Relaxed structures from a DFT study of Zn on Al's site at the prismatic stacking fault on (11-20) in AlN (P63mc)

They can include metastable forms and reference structures, such as a clean host or a free molecule. Learned potentials proposed many of the starting structures, and made any amorphous part.

A guest at one site (Al119N120Zn, charge -1), relaxed in r2SCAN:
240
Lattice="9.9579 0 0 0 10.7633 0 -2.4895 0 23.4933" pbc="T T T"
Zn -0.002 0.899 0.718
N 3.106 0.899 0.718
Al 5.012 0.898 0.718
N 7.93 0.899 0.718
N 0.602 4.488 0.718
Al 2.5 4.486 0.718
N 5.587 4.487 0.718
Al 7.488 4.482 0.718
Al 0.018 6.279 0.718
N 3.092 6.284 0.718
Al 4.992 6.278 0.718
N 8.073 6.28 0.718
N 0.644 9.754 0.718
N 5.568 9.849 0.718
Al 2.498 9.866 0.718
Al 7.475 9.873 0.718
Al 2.498 1.797 2.273
N 5.568 1.803 2.289
Al 7.475 1.793 2.266
Al 0.019 3.583 2.278
N 3.101 3.601 2.273
Al 4.991 3.591 2.272
N 8.07 3.593 2.277
N 0.6 7.162 2.286
Al 2.498 7.18 2.272
N 5.584 7.171 2.275
Al 7.485 7.178 2.27
Al 0.019 8.968 2.262
N 3.101 8.966 2.284
Al 4.991 8.967 2.272
N 8.07 8.967 2.275
N 0.644 1.852 2.375
Al 0.017 0.906 3.823
N 3.1 0.893 3.838
Al 4.991 0.897 3.826
N 8.069 0.9 3.833
N 0.599 4.499 3.843
Al 2.496 4.486 3.821
N 5.583 4.487 3.833
Al 7.483 4.486 3.823
Al 0.01 6.28 3.83
N 3.093 6.281 3.831
Al 4.991 6.278 3.824
N 8.067 6.282 3.832
N 0.601 9.864 3.833
Al 2.5 9.87 3.821
N 5.586 9.865 3.83
Al 7.486 9.871 3.819
N 0.598 1.789 5.408
Al 2.495 1.793 5.375
N 5.582 1.792 5.39
Al 7.482 1.795 5.376
Al 0.014 3.582 5.377
N 3.089 3.59 5.384
Al 4.989 3.584 5.375
N 8.069 3.591 5.386
N 0.599 7.177 5.391
Al 2.499 7.18 5.376
N 5.578 7.175 5.386
Al 7.478 7.181 5.377
Al 0.011 8.972 5.376
N 3.09 8.972 5.387
Al 4.989 8.969 5.375
N 8.068 8.973 5.386
Al 0.006 0.886 6.936
N 3.088 0.905 6.94
Al 4.986 0.888 6.928
N 8.065 0.904 6.942
N 0.597 4.478 6.941
Al 2.495 4.493 6.926
N 5.576 4.477 6.937
Al 7.476 4.494 6.927
Al 0.007 6.269 6.929
N 3.087 6.286 6.937
Al 4.985 6.269 6.927
N 8.066 6.287 6.937
N 0.598 9.858 6.942
Al 2.496 9.877 6.928
N 5.577 9.859 6.938
Al 7.475 9.877 6.927
N 0.604 1.785 8.494
Al 2.496 1.815 8.488
N 5.583 1.786 8.488
Al 7.475 1.815 8.488
Al 0.007 3.566 8.488
N 3.093 3.597 8.486
Al 4.986 3.566 8.487
N 8.072 3.597 8.487
N 0.604 7.166 8.488
Al 2.496 7.197 8.487
N 5.583 7.167 8.486
Al 7.475 7.197 8.487
Al 0.007 8.947 8.489
Al 4.986 8.948 8.487
N 3.094 8.978 8.487
N 8.072 8.978 8.487
Al 0.012 0.893 10.011
Al 4.991 0.893 10.008
N 3.095 0.96 10.013
N 8.073 0.96 10.013
N 0.605 4.422 10.013
N 5.584 4.422 10.012
Al 2.501 4.488 10.007
Al 7.481 4.488 10.007
Al 0.012 6.275 10.008
N 3.095 6.342 10.012
Al 4.991 6.275 10.007
N 8.074 6.342 10.012
N 0.605 9.802 10.014
N 5.584 9.802 10.012
Al 2.501 9.869 10.008
Al 7.48 9.869 10.007
Al 2.501 0.892 11.814
Al 7.48 0.892 11.813
N 0.605 0.958 11.815
N 5.584 0.959 11.813
N 3.094 4.421 11.813
N 8.073 4.421 11.813
Al 0.012 4.488 11.814
Al 4.991 4.488 11.813
N 0.605 6.341 11.814
Al 2.501 6.274 11.813
N 5.584 6.342 11.813
Al 7.48 6.274 11.813
N 3.095 9.802 11.814
N 8.073 9.802 11.813
Al 0.012 9.868 11.814
Al 4.99 9.869 11.813
Al 0.005 1.815 13.335
N 3.092 1.785 13.338
Al 4.984 1.815 13.333
N 8.071 1.785 13.336
N 0.602 3.596 13.339
Al 2.495 3.566 13.334
N 5.581 3.596 13.338
Al 7.474 3.566 13.333
Al 0.005 7.196 13.335
N 3.092 7.166 13.339
Al 4.984 7.196 13.334
N 8.071 7.166 13.338
Al 2.495 8.947 13.335
Al 7.473 8.947 13.334
N 0.602 8.977 13.34
N 5.581 8.978 13.339
N 0.595 0.904 14.887
Al 2.493 0.887 14.893
N 5.573 0.904 14.886
Al 7.472 0.887 14.89
Al 0.004 4.494 14.894
N 3.084 4.477 14.888
Al 4.983 4.494 14.894
N 8.063 4.477 14.886
N 0.595 6.286 14.888
Al 2.493 6.268 14.894
N 5.574 6.286 14.887
Al 7.472 6.268 14.893
Al 0.004 9.876 14.894
N 3.084 9.858 14.888
Al 4.983 9.876 14.894
N 8.063 9.858 14.886
Al 0.006 1.796 16.445
N 3.085 1.792 16.437
Al 4.985 1.796 16.444
N 8.065 1.791 16.431
N 0.596 3.59 16.439
Al 2.496 3.585 16.446
N 5.575 3.59 16.438
Al 7.476 3.585 16.445
Al 0.007 7.177 16.446
N 3.085 7.173 16.439
Al 4.986 7.178 16.446
N 8.064 7.172 16.437
N 0.596 8.971 16.439
Al 2.496 8.967 16.446
N 5.575 8.971 16.438
Al 7.475 8.966 16.444
N 0.599 0.898 17.99
Al 2.498 0.897 17.999
N 5.575 0.897 17.989
Al 7.476 0.895 17.991
N -1.892 4.485 17.99
Al 0.007 4.485 18.001
N 3.087 4.484 17.993
Al 4.988 4.485 18
N 0.598 6.279 17.993
Al 2.497 6.278 18
N 5.576 6.28 17.993
Al 7.477 6.278 17.999
N -1.892 9.865 17.988
Al 0.008 9.868 18
N 3.087 9.865 17.993
Al 4.987 9.868 18
N -1.891 1.791 19.523
N 3.092 1.795 19.541
N 0.599 3.587 19.547
N 5.58 3.588 19.544
N -1.89 7.18 19.54
N 3.089 7.177 19.545
N 0.6 8.97 19.544
N 5.579 8.971 19.545
Al 0.006 1.791 19.555
Al 4.992 1.793 19.554
Al 2.499 3.586 19.555
Al 7.482 3.584 19.554
Al 0.009 7.177 19.554
Al 4.989 7.178 19.553
Al 2.5 8.972 19.555
Al 7.479 8.974 19.554
N 0.611 0.892 21.092
Al 2.501 0.897 21.103
N 5.579 0.899 21.097
Al 7.486 0.906 21.107
N -1.89 4.5 21.087
Al 0.007 4.485 21.109
N 3.093 4.488 21.097
Al 4.993 4.485 21.107
N 0.603 6.28 21.099
Al 2.501 6.279 21.106
N 5.578 6.281 21.097
Al 7.478 6.28 21.1
N -1.889 9.865 21.097
Al 0.01 9.869 21.109
N 3.096 9.866 21.1
Al 4.997 9.87 21.111
N 3.078 1.804 22.641
N -1.846 1.853 22.555
N -1.889 7.162 22.644
N 0.612 8.966 22.646
Al 0.008 1.797 22.657
Al 4.985 1.793 22.663
N 0.611 3.601 22.657
Al 2.502 3.591 22.658
N 5.58 3.593 22.653
Al 7.488 3.583 22.652
Al 0.008 7.18 22.658
N 3.095 7.171 22.655
Al 4.995 7.178 22.659
Al 2.502 8.967 22.658
N 5.58 8.967 22.655
Al 7.487 8.968 22.668

A guest at one site (Al119N120Zn, charge -1), relaxed in r2SCAN:
240
Lattice="9.9579 0 0 0 10.7633 0 -2.4895 0 23.4933" pbc="T T T"
Al 0.013 0.895 0.719
N 3.091 0.894 0.722
Al 4.998 0.896 0.709
N 8.081 0.894 0.73
N 0.589 4.494 0.736
Al 2.496 4.484 0.713
Al 7.477 4.488 0.719
Al 0.013 6.282 0.719
N 3.092 6.284 0.724
Al 4.999 6.274 0.725
N 8.081 6.292 0.72
N 0.606 9.862 0.722
Al 2.506 9.869 0.717
N 5.58 9.853 0.733
Al 7.477 9.871 0.719
N 5.623 4.544 0.822
N 0.607 1.793 2.277
Al 2.508 1.798 2.265
N 5.58 1.793 2.28
Al 7.479 1.797 2.268
Al 0.012 3.588 2.273
N 3.09 3.59 2.28
Al 4.997 3.597 2.269
N 8.08 3.583 2.285
N 0.604 7.178 2.28
Al 2.505 7.176 2.27
N 5.579 7.191 2.29
Al 7.476 7.177 2.267
Al 0.012 8.969 2.27
N 3.089 8.972 2.28
Al 4.99 8.971 2.277
N 8.072 8.971 2.278
Al 0.011 0.899 3.821
N 3.09 0.899 3.831
Al 4.99 0.901 3.823
N 8.069 0.898 3.832
N 0.603 4.485 3.835
Al 2.503 4.485 3.823
Al 7.474 4.483 3.822
Al 0.01 6.277 3.822
N 3.091 6.28 3.832
Al 4.993 6.275 3.823
N 8.068 6.279 3.829
N 0.6 9.867 3.831
Al 2.5 9.87 3.824
N 5.579 9.87 3.836
Al 7.478 9.869 3.823
N 5.577 4.482 3.853
N 0.598 1.791 5.385
Al 2.499 1.797 5.377
N 5.577 1.791 5.39
Al 7.477 1.797 5.377
Al 0.009 3.586 5.378
N 3.087 3.59 5.389
Al 4.987 3.585 5.385
N 8.068 3.59 5.388
N 0.598 7.173 5.385
Al 2.499 7.177 5.376
N 5.577 7.174 5.388
Al 7.476 7.177 5.375
Al 0.009 8.967 5.376
N 3.087 8.972 5.385
Al 4.988 8.967 5.378
N 8.067 8.972 5.385
Al 0.005 0.887 6.928
N 3.086 0.904 6.937
Al 4.985 0.886 6.93
N 8.065 0.904 6.937
N 0.596 4.477 6.939
Al 2.495 4.494 6.93
N 5.575 4.477 6.945
Al 7.474 4.494 6.929
Al 0.005 6.269 6.928
N 3.086 6.286 6.937
Al 4.985 6.268 6.93
N 8.065 6.287 6.936
N 0.596 9.858 6.936
Al 2.495 9.876 6.928
N 5.575 9.858 6.939
Al 7.474 9.876 6.928
N 0.603 1.785 8.486
Al 2.496 1.815 8.488
N 5.582 1.784 8.487
Al 7.475 1.815 8.489
Al 0.006 3.566 8.489
N 3.092 3.596 8.487
Al 4.985 3.566 8.492
N 8.072 3.596 8.487
N 0.603 7.167 8.485
Al 2.496 7.197 8.488
N 5.582 7.167 8.487
Al 7.474 7.197 8.488
Al 0.006 8.948 8.488
Al 4.985 8.947 8.489
N 3.093 8.978 8.485
N 8.072 8.978 8.485
Al 0.012 0.893 10.009
Al 4.991 0.892 10.01
N 3.095 0.959 10.011
N 8.074 0.96 10.011
N 0.605 4.422 10.011
N 5.585 4.421 10.013
Al 2.501 4.488 10.008
Al 7.48 4.488 10.009
Al 0.012 6.275 10.009
N 3.095 6.342 10.011
Al 4.991 6.275 10.01
N 8.074 6.342 10.011
N 0.605 9.803 10.011
N 5.584 9.802 10.012
Al 2.501 9.869 10.008
Al 7.48 9.869 10.009
Al 2.501 0.892 11.814
Al 7.48 0.893 11.815
N 0.605 0.959 11.812
N 5.584 0.959 11.813
N 3.095 4.421 11.81
N 8.074 4.421 11.812
Al 0.012 4.488 11.814
Al 4.991 4.488 11.815
N 0.605 6.342 11.812
Al 2.501 6.275 11.814
N 5.584 6.342 11.813
Al 7.48 6.275 11.815
N 3.095 9.802 11.812
N 8.074 9.802 11.812
Al 0.012 9.869 11.814
Al 4.991 9.869 11.815
Al 0.006 1.815 13.335
N 3.092 1.784 13.336
Al 4.985 1.815 13.335
N 8.072 1.785 13.338
N 0.603 3.596 13.336
Al 2.495 3.566 13.332
N 5.582 3.596 13.337
Al 7.474 3.566 13.335
Al 0.006 7.197 13.335
N 3.093 7.166 13.337
Al 4.985 7.197 13.336
N 8.072 7.167 13.338
Al 2.496 8.947 13.334
Al 7.475 8.948 13.336
N 0.603 8.978 13.338
N 5.582 8.978 13.338
N 0.596 0.904 14.886
Al 2.495 0.886 14.894
N 5.575 0.904 14.886
Al 7.474 0.887 14.895
Al 0.005 4.494 14.893
N 3.086 4.477 14.879
Al 4.984 4.494 14.895
N 8.065 4.477 14.885
N 0.596 6.286 14.886
Al 2.495 6.268 14.894
N 5.575 6.286 14.887
Al 7.474 6.269 14.895
Al 0.006 9.876 14.895
N 3.086 9.858 14.885
Al 4.984 9.876 14.895
N 8.065 9.858 14.887
Al 0.009 1.797 16.447
N 3.088 1.791 16.434
Al 4.988 1.797 16.446
N 8.067 1.791 16.438
N 0.597 3.59 16.434
Al 2.498 3.585 16.438
N 5.578 3.59 16.436
Al 7.478 3.586 16.446
Al 0.01 7.177 16.447
N 3.087 7.174 16.435
Al 4.987 7.177 16.448
N 8.066 7.173 16.439
N 0.598 8.972 16.438
Al 2.499 8.967 16.445
N 5.577 8.972 16.439
Al 7.477 8.967 16.447
N 0.6 0.899 17.992
Al 2.501 0.9 18.001
N 5.58 0.898 17.991
Al 7.479 0.898 18.002
N -1.886 4.485 17.988
Al 0.014 4.485 18
N 3.088 4.482 17.97
Al 4.985 4.483 18.002
N 0.601 6.28 17.992
Al 2.503 6.275 18
N 5.578 6.279 17.994
Al 7.479 6.276 18.001
N -1.89 9.867 17.992
Al 0.01 9.87 18
N 3.089 9.87 17.987
Al 4.989 9.869 18.001
N -1.882 1.793 19.546
N 3.091 1.793 19.543
N 0.601 3.59 19.543
N 5.59 3.583 19.538
N -1.885 7.178 19.543
N 3.089 7.19 19.534
N 0.599 8.972 19.544
Al 2.5 8.971 19.546
N 5.583 8.971 19.545
Al 0.018 1.798 19.558
Al 4.99 1.797 19.555
Al 2.507 3.597 19.554
Al 7.481 3.588 19.55
Al 0.015 7.176 19.554
Al 4.986 7.177 19.556
Al 7.481 8.969 19.553
N 3.134 4.543 21.002
N 0.602 0.894 21.102
Al 2.509 0.896 21.115
N 5.591 0.894 21.093
Al 7.481 0.895 21.105
N -1.9 4.494 21.088
Al 0.007 4.484 21.11
Al 4.988 4.488 21.104
N 0.602 6.284 21.1
Al 2.509 6.274 21.099
N 5.591 6.292 21.104
Al 7.481 6.282 21.105
N -1.884 9.862 21.102
Al 0.017 9.869 21.106
N 3.09 9.853 21.091
Al 4.988 9.871 21.104
N 3.134 1.681 22.658
N -1.9 1.777 22.658
Al 0.007 1.801 22.658
Al 4.988 1.794 22.658
N 0.463 3.589 22.658
Zn 2.489 3.59 22.659
N 5.596 3.59 22.658
Al 7.502 3.589 22.658
N -1.881 7.178 22.658
Al 0.021 7.173 22.658
N 3.092 7.179 22.658
Al 4.99 7.177 22.658
N 0.605 8.971 22.658
Al 2.508 8.97 22.658
N 5.582 8.975 22.658
Al 7.482 8.969 22.658
